Relaxed structures from a DFT study of these cases:
- an O vacancy with added N near the interface of amorphous SiO2 on amorphous InGaZnO4
- an O vacancy near the interface of amorphous SiO2 on amorphous InGaZnO4

They can include metastable forms and reference structures, such as a clean host or a free molecule. Learned potentials proposed many of the starting structures, and made any amorphous part.

A periodic cell (Ga20In20NO149Si35Zn20, charge -1), relaxed in r2SCAN:
245
Lattice="11 0 0 0 11 0 0 0 26.3236" pbc="T T T"
O 6.869 4.565 0.001
O 4.753 10.323 0.046
Si 9.309 10.094 0.098
O 7.616 9.989 0.161
O 9.746 0.575 0.4
O 6.715 1.914 0.41
O 1.551 7.502 0.534
O 4.632 3.78 0.575
Zn 0.465 5.802 0.592
Ga 6.275 0.178 0.732
Zn 8.84 2.17 0.656
O 2.17 2.533 0.739
O 2.104 10.462 0.829
In 5.411 5.818 0.963
O 9.566 6.059 1.004
O 6.679 7.469 1.152
O 9.998 9.067 1.175
Ga 0.92 8.749 1.933
Zn 2.997 3.913 2.014
In 8.664 7.584 1.957
In 1.91 1.04 2.221
O 9.034 3.3 2.188
O 1.074 4.775 2.197
O 6.061 10.8 2.488
O 4.316 5.43 2.705
Zn 4.64 9.405 2.756
Ga 10.688 3.665 2.87
O 2.708 8.487 2.85
O 10.929 7.528 3.113
O 5.99 2.882 3.164
O 0.728 10.267 3.173
O 0.413 2.038 3.274
O 3.524 10.96 3.341
O 3.119 2.556 3.456
Zn 7.865 2.587 3.53
O 8.156 8.582 3.691
Ga 5.586 4.55 3.818
Zn 3.662 7.02 3.772
Zn 7.441 10.339 3.848
O 7.04 5.675 3.94
Zn 0.794 5.968 3.929
In 5.055 1.238 4.039
O 8.557 0.891 4.212
Ga 2.257 9.883 4.173
O 5.136 8.232 4.28
O 10.378 4.599 4.491
In 10.641 0.673 4.667
In 9.956 8.27 4.84
O 2.421 6.154 4.939
Zn 6.847 7.442 4.925
Ga 2.58 2.223 5.205
O 6.184 10.889 5.259
O 1.737 0.581 5.408
In 8.425 4.994 5.45
O 7.354 3.194 5.534
O 4.794 4.607 5.477
O 2.628 9.049 5.726
O 10.305 9.985 5.84
O 4.256 1.868 5.931
O 8.613 7.011 5.878
Zn 5.069 9.345 5.986
O 0.201 7.107 6.127
O 10.158 1.974 6.272
O 1.905 3.592 6.272
Zn 10.924 3.761 6.32
Ga 3.174 5.015 6.294
In 7.96 1.25 6.351
Ga 1.899 7.583 6.57
Ga 5.679 3.574 6.779
O 6.246 7.978 6.955
O 9.545 4.855 7.308
In 2.075 10.548 7.293
O 2.986 6.404 7.457
Ga 10.001 6.732 7.537
O 6.193 1.95 7.574
O 4.274 10.171 7.564
Ga 4.637 0.983 7.733
O 6.69 4.963 7.651
Zn 9.873 10.101 7.777
O 4.061 3.978 7.933
Ga 7.477 8.958 7.939
N 7.967 10.78 7.902
O 1.653 8.671 8.226
O 2.861 1.304 8.29
Zn 10.498 1.776 8.284
O 9.209 8.234 8.296
O 0.394 0.082 8.445
Zn 5.762 6.637 8.415
O 8.654 2.303 8.487
Ga 2.503 3.086 8.506
Ga 7.97 4.009 8.656
O 0.676 3.34 8.768
O 0.348 6.27 8.831
Ga 7.194 1.103 9.234
In 2.313 6.968 9.429
O 4.384 7.593 9.495
O 5.234 0.628 9.643
Ga 10.792 4.736 9.635
O 6.835 8.829 9.698
In 4.815 9.57 9.758
O 6.707 3.189 9.882
Zn 4.969 4.048 9.914
O 8.959 4.944 9.93
Zn 0.984 9.627 9.948
O 3.25 3.046 10.301
O 6.231 5.952 10.464
O 3.423 5.576 10.625
O 2.908 10.103 10.729
O 10.353 10.255 10.775
In 3.199 1.107 10.925
In 8.454 9.41 10.86
O 7.803 0.579 10.967
O 1.421 8.013 11.129
Ga 7.919 5.817 11.232
O 0.538 4.96 11.323
Ga 4.755 6.687 11.34
O 9.774 2.512 11.358
Zn 2.364 4.241 11.546
Ga 10.561 0.867 11.693
In 7.713 2.645 11.688
O 8.974 7.265 11.664
O 1.279 1.548 11.874
O 4.754 8.441 12.066
O 5.702 2.497 12.334
In 0.186 6.872 12.358
Zn 10.535 3.812 12.575
O 7.642 4.603 12.588
In 2.707 8.924 12.733
O 7.571 9.372 12.775
O 3.603 1.089 13.029
O 4.578 5.66 13.1
O 9.942 0.039 13.299
Zn 7.903 0.224 13.305
O 2.201 6.835 13.413
Si 5.112 1.5 13.511
O 2.442 4.129 13.476
Ga 5.774 9.163 13.517
O 5.929 0.089 13.573
O 10.24 5.475 13.636
Zn 8.53 7.867 13.584
O 10.425 8.38 13.658
O 1.376 10.175 13.761
In 1.858 1.948 13.92
O 8.195 2.058 13.918
In 5.995 4.159 13.893
Si 3.119 5.577 13.904
O 10.837 2.649 14.105
Si 10.824 9.892 14.083
O 6.645 7.745 14.446
O 4.082 9.202 14.51
O 5.135 2.469 14.781
Si 9.423 2.492 14.899
Si 9.743 5.394 15.168
O 8.655 6.604 15.409
O 9.045 3.974 15.473
O 6.348 5.264 15.535
O 3.406 5.627 15.501
Si 6.999 6.691 15.636
O 10.318 10.02 15.635
O 2.13 1.97 15.901
O 0.015 5.598 16.133
Si 4.058 9.677 16.072
O 9.662 1.519 16.168
O 5.362 10.61 16.263
O 2.733 10.475 16.523
O 7.876 10.7 16.555
Si 9.471 10.98 16.616
Si 3.582 5.097 17.019
Si 2.474 0.988 17.097
O 4.401 3.729 17.065
O 6.667 7.335 17.083
O 4.252 8.445 17.09
Si 6.49 0.171 17.253
O 6.321 1.776 17.41
O 2.085 4.914 17.644
Si 0.562 5.455 17.629
Si 4.961 2.508 17.93
Si 5.263 7.471 17.884
O 3.786 1.4 17.979
O 4.429 6.097 17.985
O 9.971 10.732 18.129
O 1.271 0.98 18.182
O 0.526 6.951 18.266
O 10.587 4.495 18.504
O 6.382 10.535 18.745
Si 10.937 0.689 19.006
O 10.066 2.025 19.3
O 5.714 8.058 19.34
O 5.327 3.062 19.421
O 2.553 8.066 19.596
Si 1.102 7.348 19.707
Si 10.337 3.532 19.776
Si 5.812 9.589 19.909
O 4.281 9.926 20.34
O 3.109 4.021 20.448
O 0.318 10.997 20.409
O 0.112 8.37 20.479
O 1.28 6.002 20.574
O 0.649 3.479 20.713
Si 4.689 3.828 20.671
O 9.104 4.072 20.705
O 5.281 5.328 20.875
Si 3.285 8.774 20.864
Si 1.753 4.563 21.108
Si 0.575 9.694 21.307
O 6.668 9.771 21.263
O 4.019 7.609 21.734
O 2.132 9.505 21.728
O 4.937 2.986 22.029
Si 5.011 6.379 22.073
Si 8.804 3.944 22.29
O 6.465 6.958 22.426
O 7.518 3.01 22.544
O 1.911 4.73 22.702
O 10.773 9.836 22.68
O 8.883 8.03 22.846
Si 6.705 10.348 22.794
O 6.033 0.818 22.906
Si 6.081 2.419 23.014
O 10.136 3.408 23.03
O 8.52 5.398 23.006
O 8.287 10.591 23.107
Si 7.84 6.868 23.227
O 4.374 5.545 23.338
Si 9.403 9.473 23.408
O 6.05 9.337 23.848
Si 2.917 5.065 23.908
O 5.755 2.898 24.529
Si 10.555 3.444 24.602
O 2.373 6.358 24.738
O 0.73 2.362 24.842
O 2.962 3.701 24.792
O 7.573 6.914 24.834
O 9.691 9.426 24.988
O 2.979 0.934 25.131
O 2.827 9.098 25.095
O 10.899 4.942 25.175
Si 2.241 2.381 25.449
O 9.128 3.182 25.364
In 8.701 5.278 25.673
Si 2.755 7.588 25.731
In 6.19 8.458 25.664
Si 3.149 10.491 25.912
Si 5.935 3.23 26.105
O 4.308 7.294 26.212

A periodic cell (Ga20In20NO149Si35Zn20, net moment 1 μB), relaxed in r2SCAN:
245
Lattice="11 0 0 0 11 0 0 0 26.3236" pbc="T T T"
Si 9.316 10.09 0.103
O 4.746 10.302 0.077
O 7.622 9.973 0.173
O 9.756 0.565 0.428
O 6.718 1.898 0.415
O 1.554 7.483 0.525
Zn 8.839 2.162 0.622
O 4.64 3.76 0.576
Zn 0.453 5.793 0.575
Ga 6.281 0.161 0.743
O 2.167 2.51 0.733
O 2.09 10.428 0.833
In 5.406 5.804 0.937
O 9.55 6.05 0.981
O 6.633 7.484 1.155
O 10.003 9.058 1.18
In 8.626 7.587 1.892
Ga 0.936 8.738 1.904
Zn 3.014 3.884 1.984
In 1.923 1.019 2.213
O 9.052 3.275 2.176
O 1.083 4.747 2.176
O 6.082 10.789 2.508
O 4.318 5.412 2.694
Zn 4.667 9.38 2.739
Ga 10.71 3.623 2.848
O 2.744 8.466 2.837
O 10.976 7.499 3.085
O 5.996 2.851 3.172
O 0.741 10.231 3.19
O 0.437 2.008 3.292
O 3.539 10.943 3.333
O 3.131 2.543 3.45
Zn 7.866 2.533 3.473
O 8.152 8.553 3.663
Ga 5.581 4.524 3.799
Zn 3.693 6.999 3.756
O 7.034 5.654 3.905
Zn 0.837 5.932 3.869
Zn 7.457 10.319 3.871
In 5.063 1.21 4.052
O 8.575 0.878 4.219
Ga 2.289 9.848 4.153
O 5.154 8.22 4.299
O 10.412 4.565 4.472
In 10.66 0.618 4.662
In 9.955 8.222 4.766
O 2.431 6.163 4.947
Zn 6.858 7.416 4.907
Ga 2.567 2.212 5.188
In 8.457 4.956 5.344
O 6.214 10.878 5.291
O 1.738 0.559 5.421
O 7.348 3.195 5.541
O 4.795 4.6 5.466
O 2.662 9.043 5.724
O 10.213 9.932 5.826
O 4.235 1.837 5.927
O 8.624 6.958 5.851
Zn 5.104 9.332 6.003
O 0.189 7.1 6.096
In 8.027 1.302 6.346
O 10.183 1.924 6.27
O 1.905 3.588 6.262
Zn 10.933 3.716 6.304
Ga 3.185 5.001 6.315
Ga 1.916 7.535 6.468
Ga 5.698 3.596 6.769
O 6.291 7.985 6.987
O 9.509 4.782 7.261
In 2.155 10.556 7.293
O 2.997 6.429 7.451
Ga 9.981 6.63 7.468
O 6.172 1.969 7.575
O 4.3 10.177 7.583
Ga 4.618 1.006 7.717
O 6.663 4.957 7.695
Zn 10.471 9.557 7.717
O 4.048 3.991 7.922
N 7.697 10.812 7.861
Ga 7.541 8.913 7.988
O 1.483 8.681 8.129
O 2.856 1.323 8.309
Zn 10.497 1.709 8.287
O 9.245 8.188 8.253
O 0.418 0.05 8.447
O 8.647 2.258 8.437
Zn 5.709 6.636 8.398
Ga 2.496 3.104 8.527
Ga 7.995 3.995 8.626
O 0.659 3.309 8.785
O 0.331 6.224 8.773
Ga 7.079 1.218 9.272
In 2.257 7.024 9.393
O 4.363 7.638 9.477
Ga 10.784 4.72 9.647
O 5.174 0.662 9.671
O 6.892 8.834 9.745
In 4.861 9.589 9.81
O 6.743 3.153 9.888
Zn 5.014 4.063 9.911
O 8.944 4.968 9.897
Zn 1.02 9.749 10.068
O 3.278 3.099 10.307
O 6.161 5.902 10.462
O 3.326 5.664 10.628
O 2.911 10.136 10.74
O 10.335 10.327 10.802
O 7.761 0.595 10.91
In 3.225 1.15 10.94
In 8.426 9.51 10.986
O 1.389 8.056 11.109
Ga 7.883 5.812 11.216
O 0.504 4.987 11.33
Ga 4.705 6.704 11.332
O 9.756 2.539 11.381
Zn 2.342 4.281 11.541
O 8.911 7.277 11.675
Ga 10.564 0.918 11.754
In 7.707 2.595 11.757
O 1.288 1.592 11.881
O 4.767 8.475 12.05
O 5.682 2.494 12.331
In 0.169 6.903 12.356
Zn 10.495 3.859 12.596
O 7.626 4.594 12.575
In 2.707 8.94 12.749
O 7.595 9.427 12.905
O 3.589 1.092 13.044
O 4.554 5.681 13.084
O 9.932 0.068 13.343
O 2.187 6.865 13.407
Si 5.094 1.514 13.525
O 2.421 4.16 13.472
Ga 5.762 9.168 13.546
O 5.915 0.109 13.613
Zn 7.903 0.208 13.644
O 10.219 5.517 13.649
Zn 8.514 7.833 13.604
O 10.405 8.403 13.648
O 1.366 10.184 13.749
In 1.865 2.004 13.935
In 5.97 4.187 13.887
Si 3.102 5.604 13.906
O 8.192 2.087 13.989
O 10.831 2.681 14.104
Si 10.821 9.904 14.099
O 6.594 7.697 14.415
O 4.072 9.203 14.515
O 5.109 2.502 14.777
Si 9.444 2.532 14.945
Si 9.744 5.439 15.191
O 8.633 6.635 15.414
O 9.071 4.011 15.514
O 6.358 5.244 15.549
O 3.406 5.643 15.496
Si 6.971 6.689 15.637
O 10.325 10.027 15.655
O 2.106 1.999 15.917
O 0.017 5.669 16.139
Si 4.043 9.685 16.082
O 9.704 1.54 16.191
O 5.366 10.594 16.266
O 2.724 10.502 16.503
O 7.878 10.751 16.489
Si 9.483 -0.001 16.63
Si 3.572 5.106 17.019
Si 2.457 1.004 17.104
O 4.387 3.735 17.062
O 6.633 7.361 17.064
O 4.216 8.455 17.102
Si 6.492 0.179 17.245
O 6.304 1.779 17.399
O 2.073 4.924 17.634
Si 0.56 5.491 17.638
Si 4.949 2.518 17.931
Si 5.24 7.485 17.887
O 3.772 1.41 17.982
O 4.419 6.104 17.984
O 1.251 0.967 18.183
O 9.936 10.747 18.152
O 0.545 6.98 18.285
O 10.571 4.528 18.494
O 6.424 10.527 18.729
Si 10.917 0.705 19.021
O 10.054 2.051 19.29
O 5.713 8.066 19.335
O 5.332 3.074 19.415
O 2.576 8.089 19.61
Si 1.127 7.368 19.726
Si 10.326 3.56 19.765
Si 5.836 9.596 19.904
O 4.31 9.952 20.338
O 0.294 0.02 20.427
O 3.107 4.009 20.433
O 0.136 8.387 20.497
O 1.31 6.017 20.584
O 0.642 3.498 20.692
Si 4.688 3.84 20.664
O 9.101 4.103 20.704
O 5.258 5.349 20.866
Si 3.306 8.808 20.873
Si 1.759 4.564 21.098
Si 0.587 9.719 21.319
O 6.697 9.768 21.255
O 2.152 9.556 21.724
O 4.033 7.644 21.753
O 4.944 3.004 22.026
Si 5.006 6.393 22.074
Si 8.81 3.954 22.288
O 6.471 6.951 22.426
O 7.524 3.023 22.543
O 1.916 4.701 22.696
O 10.789 9.84 22.698
Si 6.718 10.355 22.784
O 6.044 0.824 22.877
O 8.889 8.033 22.856
Si 6.088 2.423 23.001
O 10.146 3.408 23.014
O 8.529 5.399 23.037
O 8.296 10.595 23.115
Si 7.841 6.875 23.233
O 4.37 5.551 23.336
Si 9.414 9.476 23.413
O 6.047 9.355 23.84
Si 2.918 5.05 23.899
O 5.761 2.881 24.526
Si 10.563 3.428 24.585
O 2.357 6.339 24.727
O 0.734 2.344 24.831
O 2.967 3.688 24.793
O 7.564 6.921 24.841
O 9.699 9.427 24.995
O 2.981 0.912 25.142
O 2.829 9.082 25.091
O 10.901 4.922 25.172
O 9.129 3.164 25.338
Si 2.243 2.364 25.44
In 8.701 5.262 25.635
In 6.171 8.457 25.644
Si 2.751 7.567 25.712
Si 3.146 10.469 25.916
Si 5.941 3.213 26.098
O 4.305 7.271 26.186
O 6.875 4.55 26.321

A periodic cell (Ga20In20NO149Si35Zn20, charge +1), relaxed in r2SCAN:
245
Lattice="11 0 0 0 11 0 0 0 26.3236" pbc="T T T"
O 6.866 4.569 0.009
Si 9.31 10.148 0.08
O 7.615 10.012 0.214
O 4.653 10.309 0.246
O 9.754 0.613 0.44
O 6.684 1.925 0.411
Zn 0.497 5.796 0.504
O 1.559 7.5 0.547
Zn 8.809 2.196 0.592
O 4.615 3.809 0.584
Ga 6.25 0.193 0.743
O 2.1 2.569 0.728
O 1.984 10.461 0.859
In 5.411 5.83 0.953
O 9.608 6.058 0.953
O 10.051 9.107 1.117
O 6.702 7.466 1.161
In 8.739 7.616 1.85
Ga 0.889 8.826 1.87
Zn 2.97 3.941 1.974
O 9.024 3.375 2.092
In 1.814 1.104 2.211
O 1.056 4.825 2.195
O 6.017 10.87 2.521
Zn 4.499 9.5 2.561
O 4.273 5.498 2.704
Ga 10.636 3.743 2.843
O 2.632 8.548 2.829
O 10.871 7.619 3.143
O 5.933 2.921 3.151
O 0.628 10.32 3.213
O 3.449 0.014 3.338
O 0.387 2.141 3.347
O 3.087 2.595 3.43
Zn 7.82 2.732 3.404
O 8.17 8.678 3.526
Zn 3.575 7.08 3.739
Ga 5.504 4.573 3.805
Zn 0.749 6.033 3.844
Zn 7.478 10.437 3.773
O 6.996 5.682 3.869
In 5.031 1.248 4.001
O 8.517 1.044 4.101
O 5.037 8.372 4.195
Ga 2.194 9.926 4.157
O 10.245 4.73 4.442
Zn 6.748 7.542 4.409
In 10.562 0.684 4.642
In 9.881 8.37 4.848
O 2.339 6.215 4.956
Ga 2.491 2.224 5.147
O 6.314 10.957 5.312
O 1.632 0.59 5.411
O 7.273 3.322 5.504
O 4.741 4.636 5.473
In 8.278 5.186 5.506
O 2.422 9.056 5.71
O 8.256 7.333 5.825
O 4.19 1.862 5.864
O 9.738 10.128 5.897
Zn 5.154 9.348 5.962
Zn 10.845 3.81 6.147
In 7.905 1.391 6.203
O 10.07 2.028 6.205
O 1.828 3.604 6.227
O 0.078 7.182 6.176
Ga 3.113 5.001 6.271
Ga 1.859 7.532 6.54
Ga 5.642 3.574 6.743
O 5.96 7.881 7.072
O 9.502 4.906 7.222
In 1.988 10.499 7.28
Ga 7.65 8.426 7.396
O 4.213 10.175 7.448
O 6.165 1.883 7.491
O 2.966 6.378 7.456
Ga 4.544 0.994 7.61
O 6.684 4.917 7.654
Ga 10.207 6.606 7.72
O 4.028 3.906 7.906
Zn 9.7 9.995 7.962
O 2.78 1.26 8.206
Zn 10.471 1.736 8.163
O 0.256 0.001 8.333
O 8.54 2.129 8.323
O 9.213 8.01 8.335
O 1.634 8.603 8.26
N 7.642 10.256 8.26
Ga 2.455 3.026 8.497
Zn 5.675 6.514 8.451
Ga 7.957 3.923 8.634
O 0.627 3.215 8.782
O 0.483 6.06 8.913
Ga 7.026 1.117 9.244
O 7.057 9.295 9.37
In 2.387 6.923 9.46
In 4.785 9.584 9.527
O 5.142 0.644 9.563
O 4.43 7.602 9.558
Ga 10.834 4.556 9.767
O 6.697 3.131 9.856
Zn 4.93 3.95 9.911
O 8.995 4.848 9.881
Zn 1.026 9.561 9.989
O 3.208 2.977 10.276
O 6.352 6.085 10.443
O 3.58 5.49 10.597
O 2.93 10.065 10.666
O 10.399 10.275 10.739
O 7.788 0.588 10.877
In 8.491 9.478 10.938
In 3.205 1.055 10.973
O 1.476 7.948 11.143
Ga 8 5.787 11.214
O 9.811 2.509 11.338
O 0.605 4.896 11.398
Ga 4.845 6.661 11.397
Zn 2.453 4.216 11.575
O 9.014 7.267 11.632
Ga 10.61 0.866 11.715
In 7.742 2.564 11.721
O 1.315 1.536 11.917
O 4.807 8.415 12.1
O 5.72 2.446 12.31
In 0.25 6.838 12.41
O 7.671 4.551 12.536
Zn 10.547 3.784 12.635
In 2.771 8.883 12.763
O 7.615 9.377 12.811
O 3.64 1.04 13.052
O 4.642 5.633 13.109
O 9.961 10.998 13.283
O 2.262 6.794 13.415
Si 5.15 1.473 13.518
O 2.52 4.098 13.494
O 5.975 0.067 13.618
Zn 7.949 0.164 13.583
O 10.226 5.469 13.639
Zn 8.561 7.825 13.585
Ga 5.795 9.138 13.559
O 10.45 8.353 13.659
O 1.405 10.134 13.734
O 8.241 2.048 13.949
In 6.063 4.136 13.916
Si 3.186 5.549 13.933
In 1.911 1.944 13.964
O 10.871 2.619 14.126
Si 10.859 9.864 14.087
O 6.691 7.717 14.441
O 4.111 9.178 14.537
O 5.184 2.459 14.771
Si 9.466 2.491 14.945
Si 9.777 5.399 15.196
O 8.694 6.61 15.439
O 9.084 3.974 15.494
O 6.41 5.247 15.544
O 3.47 5.616 15.518
O 10.338 10.016 15.628
Si 7.037 6.684 15.661
O 2.171 1.974 15.931
O 0.075 5.6 16.114
Si 4.078 9.66 16.107
O 9.704 1.508 16.195
O 5.39 10.585 16.286
O 2.753 10.471 16.524
O 7.899 10.71 16.52
Si 9.501 10.965 16.635
Si 3.62 5.081 17.044
Si 2.499 0.976 17.126
O 4.424 3.703 17.067
O 6.683 7.344 17.087
O 4.261 8.425 17.119
Si 6.518 0.157 17.274
O 6.34 1.759 17.433
O 2.116 4.922 17.649
Si 0.594 5.463 17.63
Si 5.287 7.459 17.91
O 3.809 1.381 18.009
Si 4.981 2.496 17.958
O 4.478 6.071 18.005
O 9.985 10.714 18.145
O 1.28 0.963 18.184
O 0.535 6.958 18.26
O 10.603 4.495 18.474
O 6.439 10.507 18.758
Si 10.944 0.693 19.015
O 10.07 2.032 19.275
O 5.334 3.074 19.439
O 5.742 8.044 19.36
O 2.554 8.056 19.599
Si 1.092 7.362 19.709
Si 10.344 3.539 19.752
Si 5.824 9.58 19.921
O 4.283 9.923 20.305
O 0.321 0.028 20.428
O 3.115 4.088 20.434
O 0.11 8.402 20.465
O 1.24 6.02 20.589
O 0.657 3.487 20.689
Si 4.688 3.86 20.675
O 9.102 4.084 20.668
O 5.312 5.346 20.897
Si 3.287 8.781 20.854
Si 1.744 4.584 21.1
Si 0.583 9.714 21.307
O 6.635 9.761 21.302
O 4.021 7.626 21.741
O 2.14 9.52 21.721
O 4.9 3.013 22.039
Si 5.01 6.398 22.085
Si 8.793 3.96 22.249
O 7.492 3.052 22.523
O 6.448 6.997 22.478
O 1.902 4.732 22.7
O 10.781 9.852 22.684
O 8.876 8.061 22.839
Si 6.691 10.385 22.809
O 6.019 0.853 22.901
Si 6.062 2.452 23.001
O 10.126 3.405 22.981
O 8.53 5.417 22.98
O 8.279 10.628 23.085
Si 7.854 6.883 23.215
O 4.365 5.559 23.347
Si 9.394 9.509 23.382
Si 2.912 5.061 23.901
O 6.037 9.429 23.924
O 5.741 2.924 24.526
Si 10.547 3.424 24.545
O 0.714 2.335 24.802
O 2.95 3.692 24.79
O 2.373 6.341 24.768
O 7.612 6.92 24.836
O 9.654 9.483 24.971
O 10.902 4.911 25.142
O 2.808 9.107 25.133
O 2.964 0.928 25.196
O 9.107 3.173 25.298
Si 2.21 2.384 25.436
In 8.705 5.256 25.641
Si 2.76 7.583 25.739
In 6.239 8.432 25.656
Si 3.086 10.487 25.97
Si 5.913 3.249 26.096
O 4.32 7.315 26.221

A periodic cell (Ga20In20NO149Si35Zn20, charge +1), relaxed in r2SCAN:
245
Lattice="11 0 0 0 11 0 0 0 26.3236" pbc="T T T"
O 6.831 4.554 0.032
Si 9.26 10.115 0.116
O 7.563 9.98 0.196
O 4.582 10.305 0.331
O 6.647 1.906 0.403
O 9.682 0.581 0.501
O 4.584 3.785 0.596
Zn 0.44 5.798 0.565
O 1.51 7.487 0.567
Ga 6.222 0.175 0.749
Zn 8.772 2.186 0.659
O 2.088 2.563 0.772
In 5.365 5.813 0.944
O 1.901 10.449 0.892
O 9.549 6.037 1.045
O 6.665 7.444 1.168
O 9.958 9.07 1.186
Ga 0.836 8.803 1.909
Zn 2.973 3.927 2.006
In 8.642 7.579 1.967
In 1.817 1.093 2.243
O 9.002 3.325 2.195
O 1.047 4.811 2.23
O 6.044 10.877 2.533
Zn 4.516 9.498 2.553
O 4.29 5.478 2.721
O 2.578 8.535 2.842
Ga 10.624 3.742 2.894
O 5.981 2.944 3.186
O 10.855 7.561 3.152
O 3.437 0.008 3.324
O 0.59 10.279 3.318
O 0.408 2.142 3.363
O 3.116 2.591 3.474
Zn 7.843 2.629 3.538
Zn 3.588 7.082 3.712
O 8.098 8.568 3.732
Ga 5.554 4.6 3.821
Zn 0.788 6.005 3.877
Zn 7.41 10.366 3.868
In 5.025 1.268 3.986
O 7.026 5.725 4.017
O 5.02 8.362 4.146
O 8.527 0.932 4.198
Ga 2.209 9.902 4.17
O 10.284 4.708 4.52
In 10.587 0.73 4.671
Zn 6.674 7.501 4.78
In 9.896 8.238 4.872
O 2.377 6.227 4.963
Ga 2.547 2.237 5.202
O 6.163 10.963 5.297
O 1.678 0.607 5.455
O 4.79 4.658 5.488
O 7.314 3.222 5.595
In 8.313 5.111 5.589
O 2.59 9.089 5.739
O 4.269 1.927 5.915
Zn 5.024 9.396 5.91
O 9.889 10.043 5.914
O 8.569 7.179 6.134
Zn 10.903 3.804 6.247
O 0.176 7.219 6.227
O 10.119 2.027 6.268
O 1.893 3.625 6.272
Ga 3.165 5.039 6.269
In 7.945 1.271 6.358
Ga 1.931 7.583 6.569
Ga 5.672 3.545 6.744
O 6.159 7.94 6.779
N 8.739 10.276 6.885
O 9.53 4.858 7.334
In 2.08 10.541 7.32
O 3.052 6.421 7.455
Ga 7.755 8.651 7.465
O 4.287 10.191 7.542
Ga 4.599 1.003 7.638
O 6.212 1.868 7.635
O 6.716 4.961 7.619
Ga 10.136 6.682 7.694
O 4.08 3.939 7.915
O 2.869 1.313 8.245
Zn 10.467 1.792 8.226
Zn 5.731 6.636 8.292
O 1.657 8.66 8.257
Zn 9.937 10.056 8.435
O 0.47 0.167 8.472
O 8.543 2.179 8.466
Ga 2.471 3.077 8.472
Ga 8.043 4.019 8.619
O 9.228 8.052 8.595
O 0.651 3.296 8.736
O 0.49 6.146 8.877
O 7.023 9.402 9.126
In 2.422 6.974 9.448
O 4.491 7.634 9.44
Ga 6.89 1.484 9.532
In 4.924 9.61 9.63
O 5.146 0.716 9.702
Ga 10.887 4.638 9.75
Zn 4.889 4.057 9.843
O 6.696 3.366 9.92
O 9.043 4.856 9.951
Zn 1.104 9.614 10.043
O 3.182 3.042 10.271
O 6.517 6.369 10.445
O 10.195 10.171 10.475
O 3.675 5.554 10.571
In 8.425 8.936 10.632
O 2.984 10.063 10.672
In 3.203 1.087 10.882
O 7.833 0.796 10.977
O 1.491 7.984 11.143
O 9.915 2.567 11.319
Ga 8.039 5.771 11.256
O 0.724 4.924 11.355
Ga 4.936 6.724 11.355
Ga 10.477 0.803 11.498
Zn 2.594 4.283 11.619
O 9.159 7.17 11.655
O 1.257 1.259 11.798
In 7.87 2.767 11.854
O 4.812 8.473 12.03
O 5.763 2.504 12.31
In 0.314 6.803 12.421
O 7.551 9.241 12.501
O 7.602 4.679 12.643
Zn 10.894 3.695 12.651
In 2.795 8.939 12.736
Zn 7.919 0.142 12.977
O 3.664 1.043 12.965
O 4.653 5.758 13.107
O 9.944 10.891 13.074
O 6.01 0.056 13.495
Si 5.178 1.474 13.465
O 2.514 4.25 13.495
O 2.274 6.937 13.453
Zn 8.58 7.882 13.549
Ga 5.818 9.159 13.499
O 10.341 5.375 13.61
O 10.486 8.323 13.649
O 8.285 1.944 13.849
O 1.373 10.184 13.797
In 1.781 1.398 13.915
In 5.935 4.163 13.942
Si 3.189 5.667 13.938
Si 10.79 9.857 14.029
O 10.915 2.46 14.106
O 6.774 7.864 14.493
O 4.123 9.225 14.494
O 5.21 2.404 14.762
Si 9.467 2.409 14.871
Si 9.794 5.333 15.133
O 8.715 6.559 15.332
O 9.083 3.909 15.376
O 6.367 5.329 15.504
O 3.487 5.718 15.524
O 10.215 10.038 15.532
Si 7.079 6.723 15.64
O 2.211 1.845 15.81
O 0.036 5.536 16.128
Si 4.111 9.655 16.085
O 9.643 1.494 16.183
O 5.376 10.638 16.26
O 2.764 10.401 16.565
Si 9.447 10.955 16.625
O 7.864 10.674 16.651
O 4.411 3.732 17.012
Si 3.629 5.128 17.031
Si 2.512 0.942 17.086
O 6.775 7.316 17.112
O 4.361 8.399 17.052
Si 6.473 0.187 17.302
O 6.331 1.796 17.431
O 2.126 4.958 17.639
Si 0.576 5.422 17.634
Si 4.96 2.531 17.921
Si 5.355 7.449 17.899
O 3.803 1.404 17.963
O 4.516 6.078 18.011
O 1.291 1 18.141
O 10.053 10.667 18.087
O 0.459 6.909 18.28
O 10.635 4.415 18.489
O 6.306 10.568 18.795
Si 10.977 0.654 18.98
O 10.075 1.964 19.29
O 5.283 3.11 19.409
O 5.755 8.06 19.355
O 2.481 7.996 19.62
Si 1.01 7.315 19.731
Si 10.355 3.47 19.771
Si 5.755 9.588 19.941
O 4.203 9.868 20.326
O 0.384 10.968 20.375
O 3.097 4.136 20.46
O 0.034 8.362 20.486
O 1.141 5.978 20.622
O 0.659 3.422 20.726
Si 4.667 3.867 20.673
O 9.108 4.017 20.681
O 5.33 5.33 20.926
Si 3.221 8.716 20.875
Si 1.706 4.563 21.13
Si 0.537 9.676 21.308
O 6.564 9.771 21.328
O 3.982 7.572 21.747
O 2.075 9.427 21.767
O 4.881 2.991 22.02
Si 4.992 6.372 22.113
Si 8.774 3.934 22.259
O 7.47 3.028 22.538
O 6.413 7.003 22.522
O 1.867 4.713 22.73
O 10.701 9.893 22.657
Si 6.62 10.37 22.845
O 5.968 0.846 22.94
O 8.502 5.406 22.944
O 8.855 8.05 22.875
Si 6.03 2.446 23.007
O 10.091 3.396 23.034
Si 7.837 6.86 23.225
O 8.203 10.594 23.156
O 4.34 5.529 23.37
Si 9.356 9.506 23.415
Si 2.882 5.047 23.924
O 5.936 9.421 23.953
O 5.703 2.939 24.526
Si 10.505 3.425 24.599
O 2.914 3.683 24.82
O 2.343 6.334 24.781
O 7.598 6.888 24.848
O 0.674 2.34 24.865
O 9.661 9.482 25.002
O 2.917 0.915 25.242
O 10.852 4.921 25.19
O 2.76 9.101 25.172
O 9.076 3.169 25.367
Si 2.178 2.379 25.478
In 8.675 5.256 25.707
In 6.219 8.397 25.654
Si 2.715 7.572 25.76
Si 3.027 10.474 26.019
Si 5.881 3.233 26.101
O 4.278 7.308 26.239
